Relaxed crystal structures

MgAgAl (Cmcm), relaxed in r2SCAN:
{"group": "Cmcm", "cell": {"a": 5.468, "b": 9.123, "c": 8.671}, "sites": [["Mg", "8f", 0, 0.3338, 0.0627], ["Ag", "8g", 0.2524, 0.0859, 0.25], ["Al", "4a", 0, 0, 0], ["Al", "4c", 0, 0.829, 0.25]]}

MgAgGa (Pnma), relaxed in r2SCAN:
{"group": "Pnma", "cell": {"a": 5.993, "b": 4.292, "c": 8.406}, "sites": [["Mg", "4c", 0.0644, 0.25, 0.649], ["Ag", "4c", 0.2639, 0.25, 0.3251], ["Ga", "4c", 0.1496, 0.25, 0.0183]]}
